Relaxed point defects in Cs3Cu3Mg2ZnTe6 (Imm2)

Each is one defect in a periodic cell, named by the atoms that it adds and removes. Nearby atoms may have rearranged, and its site needn't be the most stable one. Unless it was free, the lattice is the bulk crystal's, which may come from another functional.

One Te vacancy (Cs12Cu12Mg8Te23Zn4, charge +2), loosely relaxed in r2SCAN:
59
Lattice="-6.657 6.6414 7.9543 -6.657 6.6414 -7.9543 -13.3141 -4.4276 0" pbc="T T T"
Te -17.775 4.416 -5.598
Te -13.316 4.42 -5.607
Te -8.851 4.439 -5.593
Zn -13.323 2.287 -4.058
Cu -15.566 0.053 -4.049
Mg -8.893 2.221 -3.972
Cu -19.971 4.422 -3.953
Cu -15.589 4.441 -4.012
Cu -11.06 4.424 -4.02
Cu -6.662 4.431 -3.952
Zn -13.307 6.546 -4.044
Mg -17.73 6.633 -3.974
Cu -11.068 8.797 -4.043
Mg -17.748 2.228 -3.943
Mg -8.875 6.624 -3.939
Te -15.446 -2.227 -2.448
Te -15.432 2.205 -2.429
Te -11.204 2.189 -2.443
Te -15.424 6.676 -2.434
Te -11.191 6.657 -2.419
Te -11.167 11.105 -2.431
Te -19.966 2.216 -2.284
Te -6.661 2.204 -2.34
Te -19.961 6.657 -2.34
Cs -17.687 -0.043 -0.058
Cs -13.316 4.431 -0.063
Cs -8.969 4.372 -0.099
Cs -17.656 4.483 -0.101
Cs -8.941 8.904 -0.065
Cs -8.924 -0.034 -0.027
Cs -4.409 -0.047 0.028
Cs -22.209 8.906 0.032
Cs -17.69 8.896 -0.037
Cs -13.307 0.006 0.072
Cs -13.315 8.851 0.071
Te -6.661 2.119 2.285
Te -15.54 2.221 2.343
Te -11.105 2.192 2.316
Te -2.212 2.177 2.344
Te -11.088 6.636 2.345
Te -24.417 6.681 2.338
Te -19.965 6.711 2.267
Te -15.521 6.663 2.315
Mg -15.489 -0.052 3.949
Cu -8.933 2.182 3.908
Mg -11.127 4.368 3.938
Mg -15.49 4.486 3.942
Cu -17.717 6.691 3.881
Mg -11.134 8.908 3.944
Cu -13.293 2.21 3.991
Cu -13.349 6.643 3.993
Cu -17.218 2.228 4.3
Zn -6.64 3.655 4.311
Zn -19.958 5.212 4.314
Cu -9.396 6.639 4.295
Te -17.819 4.424 5.523
Te -8.787 4.446 5.512
Te -13.306 4.432 5.605
Cs -19.972 2.22 7.925

One Te vacancy (Cs12Cu12Mg8Te23Zn4), relaxed in r2SCAN:
59
Lattice="-6.657 6.6414 7.9543 -6.657 6.6414 -7.9543 -13.3141 -4.4276 0" pbc="T T T"
Te -17.775 4.432 -5.579
Te -8.837 4.43 -5.586
Te -13.312 4.374 -5.44
Zn -13.317 1.963 -4.065
Cu -15.455 0.035 -4.032
Mg -17.728 2.205 -3.951
Mg -8.879 2.185 -3.98
Cu -19.984 4.437 -3.958
Cu -11.007 4.421 -3.965
Cu -6.638 4.417 -3.963
Mg -17.746 6.671 -3.972
Zn -13.314 6.798 -4.039
Cu -11.149 8.841 -3.99
Cu -15.62 4.441 -3.944
Mg -8.889 6.64 -3.945
Te -15.409 -2.193 -2.425
Te -15.438 2.199 -2.41
Te -11.166 2.169 -2.439
Te -6.636 2.191 -2.365
Te -11.174 6.647 -2.402
Te -19.996 6.671 -2.36
Te -15.469 6.69 -2.42
Te -11.225 11.089 -2.429
Te -19.965 2.211 -2.302
Cs -13.309 4.432 -0.07
Cs -8.925 4.356 -0.056
Cs -17.685 4.474 -0.084
Cs -8.935 8.906 -0.066
Cs -13.314 -4.41 0.01
Cs -13.315 0.002 -0.021
Cs -4.398 4.353 -0.026
Cs -13.308 8.869 -0.04
Cs -8.82 0 0.133
Cs -4.456 -0.006 0.074
Cs -17.793 8.846 0.108
Cs -22.179 8.86 0.055
Te -15.677 2.224 2.345
Te -11.168 2.229 2.339
Te -15.462 6.628 2.33
Te -10.944 6.644 2.347
Te -2.222 2.207 2.383
Te -6.681 2.395 2.429
Te -19.945 6.313 2.398
Te -24.401 6.644 2.361
Cu -8.905 2.251 3.939
Zn -19.953 3.613 3.854
Zn -6.665 5.362 3.924
Cu -17.76 6.634 3.911
Mg -15.593 0.008 3.991
Cu -13.373 2.221 3.977
Mg -15.571 4.436 3.997
Mg -11.059 4.431 3.998
Cu -13.277 6.634 3.978
Mg -11.033 8.856 3.994
Cu -17.782 2.239 4.073
Cu -8.825 6.669 4.063
Te -17.843 4.438 5.541
Te -8.775 4.453 5.531
Te -13.317 4.431 5.594

One Te vacancy (Cs12Cu12Mg8Te23Zn4, charge +1, atomic moments summing to 0.3 μB), relaxed in r2SCAN:
59
Lattice="-6.657 6.6414 7.9543 -6.657 6.6414 -7.9543 -13.3141 -4.4276 0" pbc="T T T"
Te -17.73 4.393 -5.622
Te -8.901 4.484 -5.608
Te -13.327 4.329 -5.514
Cu -6.682 4.211 -4.256
Cu -19.933 4.687 -4.273
Cu -15.555 0.117 -3.951
Zn -13.575 2.132 -3.956
Mg -9.022 2.254 -3.975
Cu -15.579 4.403 -3.971
Cu -11.132 4.562 -3.965
Zn -13.04 6.535 -3.962
Mg -17.584 6.621 -3.976
Mg -18.162 2.23 -3.916
Mg -8.452 6.634 -3.911
Cu -11.026 8.867 -3.941
Te -15.479 -2.175 -2.395
Te -15.802 2.247 -2.358
Te -11.328 2.253 -2.44
Te -6.733 2.335 -2.371
Te -19.88 6.549 -2.384
Te -24.436 6.675 -2.395
Te -15.278 6.653 -2.44
Te -10.813 6.667 -2.357
Cs -13.338 0.043 -0.072
Cs -13.3 4.453 -0.052
Cs -13.267 8.874 -0.073
Cs -8.9 -0.001 -0.019
Cs -4.435 -0.009 -0.033
Cs -22.161 8.837 -0.007
Cs -17.705 8.829 -0.02
Cs -8.91 4.34 0.135
Cs -4.404 4.352 0.117
Cs -22.191 4.471 0.105
Cs -17.697 4.489 0.141
Te -15.497 -2.248 2.358
Te -6.584 2.093 2.444
Te -15.484 2.227 2.359
Te -11.094 2.198 2.358
Te -6.645 6.538 2.394
Te -24.423 6.691 2.36
Te -15.499 6.674 2.365
Te -11.117 6.656 2.363
Te -20.006 6.563 2.452
Mg -15.52 0.006 3.987
Cu -13.288 2.231 3.968
Cu -17.697 2.261 3.952
Cu -8.899 2.252 3.952
Zn -19.988 4.31 3.952
Zn -6.606 4.312 3.957
Mg -15.545 4.445 3.987
Mg -11.057 4.429 3.981
Cu -13.311 6.647 3.979
Cu -17.695 6.676 3.963
Cu -8.923 6.7 3.964
Mg -11.088 8.875 3.995
Te -17.829 4.452 5.538
Te -8.772 4.455 5.525
Te -13.3 4.434 5.605
Cs -19.966 2.241 7.872

One Te vacancy (Cs12Cu12Mg8Te23Zn4, charge +2), relaxed in HSE06:
59
Lattice="-6.657 6.6414 7.9543 -6.657 6.6414 -7.9543 -13.3141 -4.4276 0" pbc="T T T"
Te -17.782 4.413 -5.603
Te -13.315 4.421 -5.621
Te -8.845 4.434 -5.603
Cu -15.577 0.067 -4.06
Cu -11.056 8.786 -4.055
Mg -8.881 2.226 -3.973
Zn -13.316 2.288 -4.039
Cu -19.972 4.422 -3.951
Cu -15.577 4.443 -4.019
Cu -11.066 4.42 -4.028
Cu -6.664 4.433 -3.951
Mg -17.743 6.629 -3.975
Zn -13.307 6.55 -4.027
Mg -17.753 2.23 -3.943
Mg -8.87 6.623 -3.94
Te -15.473 -2.195 -2.415
Te -15.44 2.208 -2.414
Te -11.181 2.194 -2.431
Te -15.445 6.671 -2.424
Te -11.178 6.655 -2.408
Te -11.143 11.068 -2.405
Te -19.967 2.217 -2.28
Te -6.649 2.206 -2.334
Te -19.972 6.661 -2.335
Cs -17.694 -0.047 -0.065
Cs -13.314 4.431 -0.066
Cs -8.965 4.361 -0.111
Cs -17.662 4.498 -0.111
Cs -8.934 8.906 -0.071
Cs -8.916 -0.025 -0.023
Cs -4.423 -0.04 0.042
Cs -22.195 8.897 0.045
Cs -17.702 8.889 -0.029
Cs -13.313 0.022 0.091
Cs -13.309 8.841 0.09
Te -6.663 2.129 2.296
Te -15.566 2.21 2.335
Te -11.129 2.184 2.3
Te -2.201 2.166 2.329
Te -11.058 6.641 2.338
Te -24.429 6.683 2.323
Te -19.964 6.706 2.275
Te -15.499 6.667 2.3
Mg -15.489 -0.058 3.939
Cu -8.945 2.178 3.891
Mg -11.129 4.372 3.926
Mg -15.49 4.485 3.928
Cu -17.705 6.694 3.867
Mg -11.134 8.916 3.937
Cu -13.305 2.209 3.991
Cu -13.334 6.648 3.992
Cu -17.263 2.216 4.308
Zn -6.642 3.731 4.293
Zn -19.962 5.128 4.292
Cu -9.354 6.65 4.303
Te -17.801 4.441 5.537
Te -8.809 4.428 5.525
Te -13.307 4.434 5.6
Cs -19.97 2.222 7.942

One Te vacancy (Cs12Cu12Mg8Te23Zn4, charge +1, atomic moments summing to 0.4 μB), relaxed in HSE06:
59
Lattice="-6.657 6.6414 7.9543 -6.657 6.6414 -7.9543 -13.3141 -4.4276 0" pbc="T T T"
Te -17.767 4.408 -5.616
Te -8.84 4.415 -5.603
Te -13.302 4.49 -5.563
Cu -15.598 0.044 -4.06
Mg -17.738 2.212 -3.963
Mg -8.875 2.203 -3.978
Zn -13.293 2.337 -4.01
Cu -19.962 4.416 -3.961
Cu -15.582 4.428 -4.001
Cu -11.043 4.403 -4.001
Cu -6.655 4.417 -3.961
Mg -17.725 6.629 -3.978
Zn -13.272 6.714 -4.006
Cu -11.073 8.774 -3.988
Mg -8.87 6.613 -3.94
Te -15.484 -2.22 -2.439
Te -15.442 2.19 -2.411
Te -11.155 2.168 -2.409
Te -11.145 6.602 -2.37
Te -15.44 6.653 -2.418
Te -6.645 2.191 -2.344
Te -19.954 6.642 -2.34
Te -6.637 6.622 -2.299
Te -11.137 10.983 -2.343
Cs -13.317 4.397 -0.06
Cs -17.677 4.465 -0.08
Cs -13.317 8.828 -0.055
Cs -8.87 0.01 0.044
Cs -8.902 4.364 -0.005
Cs -4.415 4.375 0.009
Cs -22.21 8.886 -0.007
Cs -17.702 8.924 -0.038
Cs -8.889 8.865 -0.018
Cs -13.319 -0.011 0.077
Cs -4.44 -0.01 0.055
Te -15.625 2.16 2.346
Te -11.145 2.189 2.317
Te -15.506 6.646 2.297
Te -11.064 6.622 2.332
Te -19.961 6.747 2.297
Te -11.117 11.083 2.31
Te -2.191 2.168 2.356
Te -6.643 2.3 2.427
Zn -6.55 4.665 3.848
Cu -8.93 2.2 3.914
Mg -15.534 4.427 3.915
Cu -17.694 6.664 3.89
Mg -11.132 8.877 3.921
Mg -15.536 -0.064 4.006
Cu -13.343 2.192 3.98
Mg -11.092 4.378 3.978
Cu -13.344 6.626 3.982
Cu -17.585 2.069 4.16
Zn -19.977 5.048 4.231
Cu -9.236 6.599 4.229
Te -17.833 4.369 5.497
Te -8.752 4.406 5.501
Te -13.34 4.422 5.592
Cs -6.668 6.606 7.897

One Te vacancy (Cs12Cu12Mg8Te23Zn4), loosely relaxed in HSE06:
59
Lattice="-6.657 6.6414 7.9543 -6.657 6.6414 -7.9543 -13.3141 -4.4276 0" pbc="T T T"
Cs -19.971 2.234 -7.914
Te -17.777 4.432 -5.581
Te -8.843 4.423 -5.591
Te -13.315 4.352 -5.489
Zn -13.306 2.003 -4.06
Zn -13.313 6.739 -4.053
Cu -15.462 0.029 -4.027
Mg -8.879 2.187 -3.981
Cu -19.984 4.436 -3.959
Cu -11.037 4.405 -3.973
Cu -6.641 4.419 -3.966
Cu -15.591 4.454 -3.957
Mg -17.745 6.673 -3.971
Cu -11.15 8.849 -4.008
Mg -17.73 2.207 -3.947
Mg -8.892 6.64 -3.943
Te -15.425 -2.183 -2.396
Te -15.439 2.205 -2.402
Te -11.161 2.169 -2.423
Te -6.637 2.195 -2.362
Te -11.173 6.644 -2.398
Te -19.992 6.671 -2.355
Te -15.468 6.689 -2.407
Te -11.215 11.08 -2.417
Te -6.652 6.638 -2.299
Cs -8.926 4.342 -0.052
Cs -13.312 4.428 -0.072
Cs -17.682 4.482 -0.09
Cs -8.935 8.914 -0.072
Cs -13.311 -0.006 -0.024
Cs -4.4 4.344 -0.024
Cs -22.188 8.853 0.039
Cs -13.315 8.878 -0.043
Cs -8.839 -0.006 0.096
Cs -4.451 -0.001 0.058
Cs -17.775 8.848 0.082
Te -15.67 2.216 2.34
Te -11.166 2.22 2.327
Te -15.466 6.625 2.323
Te -10.955 6.65 2.341
Te -2.208 2.198 2.37
Te -6.678 2.34 2.417
Te -19.944 6.325 2.406
Te -24.407 6.645 2.354
Cu -8.888 2.262 3.927
Zn -19.965 3.709 3.907
Cu -17.755 6.615 3.921
Mg -15.587 0.005 3.989
Cu -13.369 2.221 3.97
Mg -15.567 4.438 3.992
Mg -11.058 4.433 3.984
Zn -6.665 5.344 4.016
Cu -13.278 6.638 3.97
Mg -11.038 8.865 3.994
Cu -17.763 2.251 4.084
Cu -8.86 6.687 4.073
Te -8.778 4.445 5.538
Te -17.831 4.445 5.56
Te -13.312 4.434 5.588
